Relaxed surfaces of Fe5Si2B (I4/mcm)

Miller indices refer to the conventional cell with roughly a = 8.7 Å, c = 4.4 Å. A slab's termination, or an adsorbate's site, needn't be the most stable one. Unless it was free, the lattice is the bulk crystal's, which may come from another functional.

A (112) slab (12 B, 60 Fe and 24 Si atoms), relaxed in r2SCAN:
96
Lattice="6.548 0 0 0 12.3329 0 0 0 26.6131" pbc="T T F"
Fe 5.717 3.083 7.214
Si 2.102 9.25 7.507
Fe 1.988 1.77 7.66
Fe 1.988 4.396 7.66
Fe 2.855 7.035 7.784
Fe 2.855 11.464 7.784
Si 4.31 0.957 8.026
Si 4.31 5.209 8.026
B 1 0.016 8.53
B 1 6.151 8.53
Fe 5.634 7.037 8.693
Fe 5.634 11.462 8.693
Fe 6.41 1.647 8.917
Fe 3.934 3.083 8.91
Fe 6.41 4.52 8.917
Fe 3.999 9.25 8.866
Si 6.276 9.25 8.887
Fe 1.489 7.894 9.495
Fe 1.489 10.606 9.495
Si 1.546 3.083 9.698
Fe 2.352 0.887 9.848
Fe 2.352 5.279 9.848
Si 3.62 7.195 10.183
Si 3.62 11.304 10.183
B 0.325 0.007 10.318
B 0.325 6.16 10.318
Fe 4.862 0.869 10.666
Fe 4.862 5.297 10.666
Si 5.584 3.083 10.83
Fe 5.71 7.886 10.971
Fe 5.71 10.614 10.971
Fe 3.276 9.25 11.131
Fe 3.31 3.083 11.184
Fe 0.766 1.725 11.59
Fe 0.766 4.442 11.59
Si 0.934 9.25 11.588
Fe 1.62 7.032 11.851
Fe 1.62 11.467 11.851
Si 2.893 1.033 12.289
Si 2.893 5.133 12.289
B 6.162 6.169 12.274
B 6.162 12.331 12.274
Fe 4.163 7.019 12.709
Fe 4.163 11.48 12.709
Si 4.842 9.25 12.923
Fe 5.014 1.721 13.014
Fe 5.014 4.446 13.014
Fe 2.523 3.083 13.33
Fe 2.537 9.25 13.284
Fe 0.046 7.887 13.6
Fe 0.046 10.612 13.6
Si 0.218 3.083 13.69
Fe 0.897 0.853 13.905
Fe 0.897 5.314 13.905
B 5.446 0.002 14.34
B 5.446 6.164 14.34
Si 2.167 7.2 14.325
Si 2.167 11.3 14.325
Fe 3.44 0.866 14.762
Fe 3.44 5.301 14.762
Si 4.126 3.083 15.025
Fe 4.294 7.891 15.023
Fe 4.294 10.608 15.023
Fe 1.75 9.25 15.429
Fe 1.784 3.083 15.482
Fe 5.897 1.719 15.643
Fe 5.897 4.447 15.643
Si 6.023 9.25 15.783
Fe 0.198 7.036 15.947
Fe 0.198 11.464 15.947
B 4.735 6.173 16.295
B 4.735 12.326 16.295
Si 1.44 1.028 16.43
Si 1.44 5.138 16.43
Fe 2.708 7.054 16.766
Fe 2.708 11.446 16.766
Si 3.514 9.25 16.915
Fe 3.571 1.727 17.118
Fe 3.571 4.439 17.118
Fe 1.06 3.083 17.747
Si 5.332 3.083 17.725
Fe 5.197 7.813 17.696
Fe 1.125 9.25 17.703
Fe 5.197 10.686 17.696
Fe 5.973 0.871 17.92
Fe 5.973 5.296 17.92
B 4.059 6.182 18.083
B 4.059 12.318 18.083
Si 0.75 7.123 18.587
Si 0.75 11.376 18.587
Fe 2.205 0.869 18.829
Fe 2.205 5.298 18.829
Fe 3.071 7.936 18.953
Fe 3.071 10.563 18.953
Si 2.958 3.083 19.106
Fe 5.891 9.25 19.399

A (001) slab (20 B, 100 Fe and 40 Si atoms), relaxed in r2SCAN:
160
Lattice="12.3329 0 0 0 12.3296 0 0 0 25.1813" pbc="T T F"
Fe 9.25 3.082 6.925
Fe 3.083 9.247 6.925
B 6.166 0 7.684
B 0 6.165 7.684
Si 3.102 0.928 8.175
Fe 7.866 0.924 8.225
Si 7.065 3.088 8.154
Si 11.434 3.077 8.154
Si 3.064 5.237 8.175
Fe 10.634 5.241 8.225
Fe 1.699 7.089 8.225
Si 9.269 7.093 8.175
Si 5.268 9.241 8.154
Si 0.899 9.253 8.154
Fe 4.467 11.405 8.225
Si 9.23 11.402 8.175
Fe 10.607 0.914 8.304
Fe 5.274 1.641 8.319
Fe 0.892 4.524 8.319
Fe 7.892 5.25 8.304
Fe 4.441 7.079 8.304
Fe 11.441 7.806 8.319
Fe 7.059 10.688 8.319
Fe 1.726 11.415 8.304
Fe 0.902 1.61 8.38
Fe 5.264 4.555 8.38
Fe 7.069 7.775 8.38
Fe 11.431 10.72 8.38
Fe 3.083 3.082 9.014
Fe 9.25 9.247 9.014
Fe 9.25 3.082 9.158
Fe 3.083 9.247 9.158
B 0 0 9.414
B 6.166 6.165 9.414
B 6.166 0 9.522
B 0 6.165 9.522
Fe 4.426 0.862 10.45
Si 9.236 1.025 10.413
Fe 11.46 1.746 10.426
Fe 7.038 1.761 10.412
Si 1.03 3.087 10.375
Si 5.136 3.078 10.375
Fe 7.039 4.419 10.426
Fe 11.462 4.404 10.412
Si 9.263 5.14 10.413
Fe 1.741 5.303 10.45
Fe 10.592 7.027 10.45
Si 3.07 7.19 10.413
Fe 0.871 7.925 10.412
Fe 5.293 7.91 10.426
Si 11.303 9.243 10.375
Si 7.196 9.251 10.375
Fe 0.873 10.584 10.426
Fe 5.295 10.569 10.412
Si 3.097 11.304 10.413
Fe 7.907 11.468 10.45
Fe 1.738 0.852 10.451
Fe 4.428 5.313 10.451
Fe 7.904 7.017 10.451
Fe 10.595 11.477 10.451
Fe 3.083 3.082 11.431
Fe 9.25 9.247 11.431
B 0 0 11.486
B 6.166 0 11.489
Fe 9.25 3.082 11.466
B 0 6.165 11.489
B 6.166 6.165 11.486
Fe 3.083 9.247 11.466
Fe 7.884 0.846 12.591
Fe 10.61 0.839 12.591
Si 3.084 1.03 12.591
Fe 0.857 1.749 12.591
Fe 5.309 1.749 12.591
Si 7.199 3.087 12.591
Si 11.3 3.078 12.591
Fe 0.858 4.416 12.591
Fe 5.31 4.416 12.591
Si 3.083 5.135 12.591
Fe 7.889 5.325 12.591
Fe 10.615 5.319 12.591
Fe 1.717 7.011 12.591
Fe 4.444 7.004 12.591
Si 9.25 7.195 12.591
Fe 7.023 7.914 12.591
Fe 11.475 7.914 12.591
Si 5.133 9.243 12.591
Si 1.033 9.251 12.591
Fe 7.024 10.58 12.591
Fe 11.476 10.58 12.591
Si 9.249 11.3 12.591
Fe 1.723 11.49 12.591
Fe 4.449 11.484 12.591
B 0 0 13.695
B 6.166 0 13.693
Fe 3.083 3.082 13.75
Fe 9.25 3.082 13.716
B 0 6.165 13.693
B 6.166 6.165 13.695
Fe 3.083 9.247 13.716
Fe 9.25 9.247 13.75
Fe 1.738 0.852 14.73
Fe 4.426 0.862 14.731
Fe 1.741 5.303 14.731
Fe 4.428 5.313 14.73
Fe 7.904 7.017 14.73
Fe 10.592 7.027 14.731
Fe 7.907 11.468 14.731
Fe 10.595 11.477 14.73
Si 9.236 1.025 14.768
Fe 11.46 1.746 14.756
Fe 7.038 1.761 14.769
Si 1.03 3.087 14.806
Si 5.136 3.078 14.806
Fe 7.039 4.419 14.756
Fe 11.462 4.404 14.769
Si 9.263 5.14 14.768
Si 3.07 7.19 14.768
Fe 0.871 7.925 14.769
Fe 5.293 7.91 14.756
Si 11.303 9.243 14.806
Si 7.196 9.251 14.806
Fe 0.873 10.584 14.756
Fe 5.295 10.569 14.769
Si 3.097 11.304 14.768
B 6.166 0 15.659
B 0 6.165 15.659
B 0 0 15.767
B 6.166 6.165 15.767
Fe 9.25 3.082 16.023
Fe 3.083 9.247 16.023
Fe 3.083 3.082 16.168
Fe 9.25 9.247 16.168
Fe 0.902 1.61 16.801
Fe 5.264 4.555 16.801
Fe 7.069 7.775 16.801
Fe 11.431 10.72 16.801
Fe 10.607 0.914 16.877
Fe 5.274 1.641 16.863
Fe 0.892 4.524 16.863
Fe 7.892 5.25 16.877
Fe 4.441 7.079 16.877
Fe 11.441 7.806 16.863
Fe 7.059 10.688 16.863
Fe 1.726 11.415 16.877
Si 3.102 0.928 17.006
Fe 7.866 0.924 16.956
Si 7.065 3.088 17.027
Si 11.434 3.077 17.027
Si 3.064 5.237 17.006
Fe 10.634 5.241 16.956
Fe 1.699 7.089 16.956
Si 9.269 7.093 17.006
Si 5.268 9.241 17.027
Si 0.899 9.253 17.027
Fe 4.467 11.405 16.956
Si 9.23 11.402 17.006
B 6.166 0 17.497
B 0 6.165 17.497
Fe 9.25 3.082 18.256
Fe 3.083 9.247 18.256

A (510) slab (16 B, 80 Fe and 32 Si atoms, net moment 2.3 μB), relaxed in r2SCAN with the first 61 atoms held:
128
Lattice="4.414 0 0 2.207 22.2294 0 0 0 29.0738" pbc="T T F"
Si 2.207 15.687 11.631
Fe 2.207 20.473 11.56
Fe 1.107 0.854 11.651
Fe 3.307 0.854 11.651
Fe 4.414 3.465 11.743
Si 4.414 8.25 11.672
Si 4.414 12.792 12.2
Fe 4.414 10.492 12.316
Fe 4.414 16.895 12.272
Fe 4.414 6.081 12.472
Fe 2.207 9.306 12.541
B 3.311 18.808 12.506
B 5.518 18.808 12.506
Fe 2.207 4.895 12.697
Fe 4.414 20.721 12.741
Si 2.207 2.595 12.812
Si 2.207 7.137 13.341
Fe 2.207 11.922 13.27
Fe 3.314 14.533 13.361
Fe 5.514 14.533 13.361
Si 2.207 21.929 13.382
Fe 2.207 17.144 13.453
Si 4.414 4.242 13.91
Fe 4.414 1.942 14.026
Fe 4.414 8.345 13.982
B 1.104 10.258 14.216
B 3.311 10.258 14.216
Fe 2.207 19.76 14.182
Fe 2.207 0.756 14.251
Fe 4.414 18.574 14.407
Fe 4.414 12.171 14.451
Si 4.414 16.274 14.522
Fe 2.207 3.372 14.98
Fe 1.1 5.983 15.072
Fe 3.314 5.983 15.072
Si 2.207 13.379 15.092
Si 4.414 20.816 15.051
Fe 2.207 8.594 15.163
Si 2.207 17.921 15.621
Fe 2.207 15.621 15.736
Fe 2.207 22.024 15.692
B 1.104 1.708 15.927
B 3.311 1.708 15.927
Fe 2.207 11.21 15.892
Fe 4.414 14.435 15.961
Fe 4.414 10.024 16.117
Fe 4.414 3.621 16.161
Si 4.414 7.724 16.233
Fe 4.414 17.051 16.69
Si 2.207 4.829 16.802
Si 4.414 12.266 16.761
Fe 3.307 19.662 16.782
Fe 5.521 19.662 16.782
Fe 2.207 0.044 16.873
Si 2.207 9.371 17.331
Fe 2.207 7.071 17.446
Fe 2.207 13.474 17.402
Fe 2.207 2.66 17.602
B 3.311 15.387 17.637
B 5.518 15.387 17.637
Fe 4.414 5.885 17.671
Si 2.207 16.243 6.973
Fe 2.207 13.969 7.243
Fe 4.414 12.827 7.593
Fe 4.414 15.227 8.007
Si 2.207 3.326 8.183
Si 4.414 10.561 8.189
Fe 3.285 17.8 8.381
Fe 5.543 17.8 8.381
Si 2.207 7.737 8.741
Fe 2.207 11.613 8.801
Fe 4.414 4.285 9.129
Fe 2.207 5.483 9.101
B 3.155 13.579 9.119
B 5.673 13.579 9.119
Fe 2.207 1.163 9.239
Si 2.207 19.748 9.201
Fe 2.207 15.553 9.319
Fe 2.207 22.023 9.55
Fe 4.414 6.843 9.697
Si 4.414 2.085 9.772
Fe 1.102 9.418 9.922
Fe 3.312 9.418 9.922
Si 4.414 16.681 10.006
Fe 4.414 11.999 10.057
Si 4.414 21.31 10.338
Fe 2.207 3.273 10.575
Fe 4.414 19.004 10.564
Fe 4.414 14.572 10.743
B 0.946 5.172 10.823
B 3.468 5.172 10.823
Fe 2.207 17.904 10.841
Fe 2.207 7.072 11.031
Fe 2.207 13.421 11.022
Si 2.207 11.13 11.107
Fe 4.414 1.491 17.844
Si 2.207 21.423 17.931
Fe 2.207 17.306 17.958
Fe 4.414 8.517 18.368
Si 4.414 3.717 18.524
Fe 1.101 11.09 18.521
Fe 3.313 11.09 18.521
Si 4.414 18.486 18.489
Fe 4.414 13.735 18.728
Si 2.207 0.809 18.992
Fe 4.414 20.757 19.013
Fe 2.207 4.91 19.126
B 1.006 6.854 19.296
B 3.408 6.854 19.296
Fe 4.414 16.307 19.343
Fe 2.207 19.524 19.295
Fe 2.207 15.082 19.448
Fe 2.207 8.818 19.665
Si 2.207 12.798 19.686
Fe 1.1 2.465 20.207
Fe 3.314 2.465 20.207
Fe 2.207 22.123 20.218
Si 4.414 9.933 20.256
Si 2.207 17.305 20.449
Fe 4.414 5.166 20.463
Fe 4.414 18.634 20.753
Fe 4.414 7.681 20.922
B 3.568 20.564 20.955
B 5.26 20.564 20.955
Fe 2.207 6.474 21.08
Fe 2.207 0.265 21.243
Si 2.207 4.162 21.415
Fe 2.207 19.381 21.804

A (301) slab (20 B, 100 Fe and 40 Si atoms, net moment 0.7 μB), relaxed in r2SCAN:
160
Lattice="9.0467 0 0 0.6448 15.2816 0 0 0 26.9069" pbc="T T F"
Fe 0.297 0.836 7.231
Si 8.417 3.016 7.314
Si 6.559 0.17 7.429
Fe 5.569 13.437 7.84
Fe 6.111 2.505 7.873
Fe 0.491 5.261 7.926
Fe 8.965 7.832 7.94
Fe 4.168 0.405 7.965
Fe 2.662 14.364 8.095
Fe 6.841 6.721 8.159
B 2.163 1.172 8.254
B 7.171 8.878 8.256
Si 5.255 4.651 8.419
Si 2.687 4.796 8.437
Fe 9.043 14.252 8.405
Si 1.301 12.303 8.513
Fe 4.277 6.749 8.638
Si 7.394 12.26 8.622
B 5.659 8.295 8.859
Fe 1.101 2.791 8.954
Fe 3.688 2.764 8.96
Fe 7.699 4.364 9.007
Fe 8.545 10.323 8.974
Fe 5.885 10.366 8.998
Fe 3.801 11.981 8.967
B 0.727 0.452 9.31
Fe 7.796 1.434 9.284
Fe 3.687 9.068 9.408
Fe 1.99 6.753 9.518
Fe 6.914 14.426 9.632
Si 1.149 8.873 9.674
Si 8.527 6.353 9.842
Si 4.334 14.047 9.823
Si 5.245 1.22 9.855
Fe 2.715 0.815 10.214
Fe 2.04 11.003 10.243
Fe 6.105 3.416 10.328
Fe 5.973 6.099 10.328
Fe 7.584 8.454 10.25
Fe 1.837 13.825 10.341
Fe 8.675 12.627 10.514
B 8.921 14.863 10.454
Fe 3.728 4.901 10.557
B 3.789 7.049 10.626
Fe 1.01 4.807 10.718
Fe 5.887 12.5 10.698
Si 8.33 2.968 10.956
Si 7.115 10.587 11.021
Si 4.242 10.677 10.951
Si 2.266 2.912 11.053
Fe 5.333 8.626 11.281
Fe 0.543 1.046 11.371
Fe 6.851 0.886 11.53
Fe 2.588 8.502 11.55
Fe 4.538 2.498 11.647
Fe 9.427 10.125 11.573
B 2.368 6.276 11.671
Fe 0.407 7.293 11.725
B 7.223 13.918 11.709
Fe 5.278 14.933 11.745
Fe 7.837 5.04 11.911
Fe 3.693 12.694 11.926
Si 1.19 12.243 12.177
Si 5.307 4.585 12.262
Si 6.902 7.127 12.274
Si 2.741 14.77 12.263
Fe 4.379 6.675 12.597
Fe 9.25 14.331 12.553
Fe 7.662 12.053 12.742
Fe 2.779 4.412 12.798
B 0.841 5.441 12.808
Fe 7.769 9.239 12.818
B 5.711 13.083 12.818
Fe 2.93 1.587 12.855
Fe 0.544 3.239 12.913
Fe 5.42 10.872 12.935
Fe 6.852 3.079 13.13
Fe 2.679 10.718 13.116
Si 3.917 8.805 13.442
Si 5.16 1.156 13.454
Si 8.088 1.156 13.453
Si 0.928 8.789 13.465
Fe 2.167 6.876 13.791
Fe 7.04 14.515 13.777
Fe 8.472 6.722 13.972
Fe 4.302 14.355 13.994
Fe 1.271 0.726 14.051
B 8.181 4.511 14.089
Fe 6.124 8.355 14.089
B 4.005 12.153 14.099
Fe 2.066 13.181 14.109
Fe 6.23 5.541 14.165
Fe 0.467 10.919 14.31
Fe 4.643 3.263 14.354
Si 2.105 2.824 14.644
Si 6.991 10.467 14.633
Si 8.586 13.009 14.644
Si 3.655 5.351 14.73
Fe 1.153 4.9 14.981
Fe 6.056 12.554 14.996
Fe 8.615 2.661 15.162
B 6.67 3.676 15.197
Fe 4.439 10.301 15.182
B 2.478 11.318 15.236
Fe 4.465 7.468 15.334
Fe 9.354 15.096 15.26
Fe 6.396 1.426 15.377
Fe 2.258 9.092 15.357
Fe 3.658 1.267 15.535
Fe 8.56 8.968 15.626
Si 6.777 7.007 15.885
Si 2.58 14.682 15.854
Si 0.604 6.916 15.956
Si 5.562 14.626 15.951
Fe 8.006 5.093 16.209
Fe 3.835 12.787 16.189
B 1.057 10.545 16.281
Fe 1.118 12.693 16.35
Fe 5.218 4.967 16.393
B 4.971 2.731 16.452
Fe 3.009 3.769 16.566
Fe 7.92 11.495 16.578
Fe 7.788 14.178 16.579
Fe 1.485 1.497 16.693
Fe 2.806 6.591 16.664
Fe 6.308 9.14 16.656
Si 8.003 1.093 17.051
Si 0.511 3.547 17.083
Si 5.366 11.241 17.065
Si 3.696 8.721 17.233
Fe 6.978 3.168 17.274
Fe 2.855 10.841 17.389
Fe 1.159 8.526 17.499
Fe 5.452 0.879 17.623
B 3.474 1.861 17.597
Fe 1.045 5.613 17.939
Fe 8.007 7.228 17.909
Fe 5.347 7.271 17.933
Fe 6.193 13.23 17.9
Fe 1.158 14.83 17.947
B 8.233 9.299 18.048
Fe 3.745 14.803 17.953
Si 6.498 5.334 18.285
Fe 0.569 10.845 18.268
Si 3.545 5.291 18.394
Fe 4.849 3.342 18.501
Si 2.159 12.798 18.469
Si 8.637 12.943 18.487
B 2.038 1.141 18.653
B 6.722 8.716 18.651
Fe 7.051 10.873 18.748
Fe 2.184 3.229 18.812
Fe 9.08 1.907 18.942
Fe 4.927 9.762 18.967
Fe 4.355 12.333 18.98
Fe 7.782 15.089 19.034
Fe 8.324 4.157 19.066
Si 6.689 2.143 19.478
Si 5.475 14.578 19.593
Fe 3.903 1.477 19.675

A (310) slab (8 B, 40 Fe and 16 Si atoms, net moment 0.9 μB), relaxed in r2SCAN with the first 26 atoms held:
64
Lattice="4.414 0 0 2.207 13.7878 0 0 0 24.7237" pbc="T T F"
Si 4.414 0.481 10.279
Si 4.414 5.072 10.324
Fe 4.414 2.761 10.661
Fe 4.414 9.817 10.984
Fe 2.207 3.903 11.054
Fe 3.314 12.408 11.209
Fe 5.514 12.408 11.209
Fe 2.207 1.212 11.435
Fe 4.414 7.126 11.365
Fe 2.207 8.267 11.758
Si 2.207 5.957 12.095
Si 2.207 10.547 12.139
Fe 4.414 0.842 12.584
B 1.104 2.756 12.588
B 3.311 2.756 12.588
Fe 4.414 4.671 12.592
Si 4.414 8.753 13.036
Si 4.414 13.344 13.081
Fe 4.414 11.033 13.418
Fe 2.207 4.301 13.741
Fe 2.207 12.175 13.811
Fe 1.107 6.892 13.966
Fe 3.307 6.892 13.966
Fe 2.207 1.61 14.122
Fe 2.207 9.484 14.192
Fe 4.414 2.751 14.515
Fe 2.207 2.052 7.089
Fe 4.414 11.921 7.157
B 1.356 0.098 7.252
B 3.058 0.098 7.252
Si 2.207 10.538 7.286
Si 2.207 5.992 7.492
Fe 4.414 1.596 8.14
Fe 2.207 8.297 8.052
Fe 4.414 9.483 8.209
Fe 2.207 12.691 8.344
Fe 1.104 4.115 8.447
Fe 3.31 4.115 8.447
Fe 4.414 6.653 8.54
Fe 2.207 0.022 9.166
Si 2.207 2.286 9.422
Si 4.414 11.496 9.38
Fe 2.207 10.146 9.741
Fe 2.207 6.371 9.834
B 3.486 8.247 9.773
B 5.342 8.247 9.773
Si 4.414 0.404 14.791
Si 4.414 5.066 14.932
Fe 4.414 12.94 15.347
Fe 4.414 9.149 15.397
B 3.156 11.038 15.365
B 5.672 11.038 15.365
Si 2.207 7.826 15.915
Si 2.207 3.201 15.97
Fe 2.207 5.517 15.967
Fe 4.414 6.873 16.487
Fe 1.108 1.239 16.629
Fe 3.306 1.239 16.629
Fe 2.207 12.613 16.665
Fe 4.414 3.679 16.804
Fe 2.207 9.919 16.931
Fe 4.414 11.028 17.095
Si 4.414 8.857 17.817
Si 4.414 13.26 17.761

A (110) slab (4 B, 20 Fe and 8 Si atoms, net moment 2.6 μB), relaxed in r2SCAN:
32
Lattice="4.414 0 0 2.207 6.1648 0 0 0 26.4729" pbc="T T F"
Si 4.503 5.23 7.04
Fe 4.887 2.917 7.492
Fe 2.221 5.508 8.444
Fe 2.17 0.831 8.475
Si 2.421 3.121 8.881
Fe 4.426 4.463 9.305
Fe 4.384 1.628 9.356
B 1.25 0.015 10.205
B 3.154 0.019 10.19
Fe 2.2 1.812 10.976
Fe 2.21 4.419 10.975
Si 4.432 3.088 11.177
Fe 4.411 0.834 11.867
Fe 4.414 5.313 11.903
Si 2.207 1.023 13.226
Fe 1.105 3.082 13.25
Fe 3.309 3.083 13.223
Si 2.207 5.141 13.247
Fe 4.414 0.852 14.57
Fe 4.417 5.33 14.606
Si 4.396 3.077 15.296
Fe 2.204 1.746 15.498
Fe 2.214 4.353 15.497
B 3.164 6.15 16.268
B 5.674 6.145 16.283
Fe 4.444 4.536 17.117
Fe 4.402 1.702 17.168
Si 1.993 3.044 17.592
Fe 2.193 0.657 18.029
Fe 2.244 5.333 17.998
Fe 3.941 3.248 18.981
Si 4.325 0.935 19.433
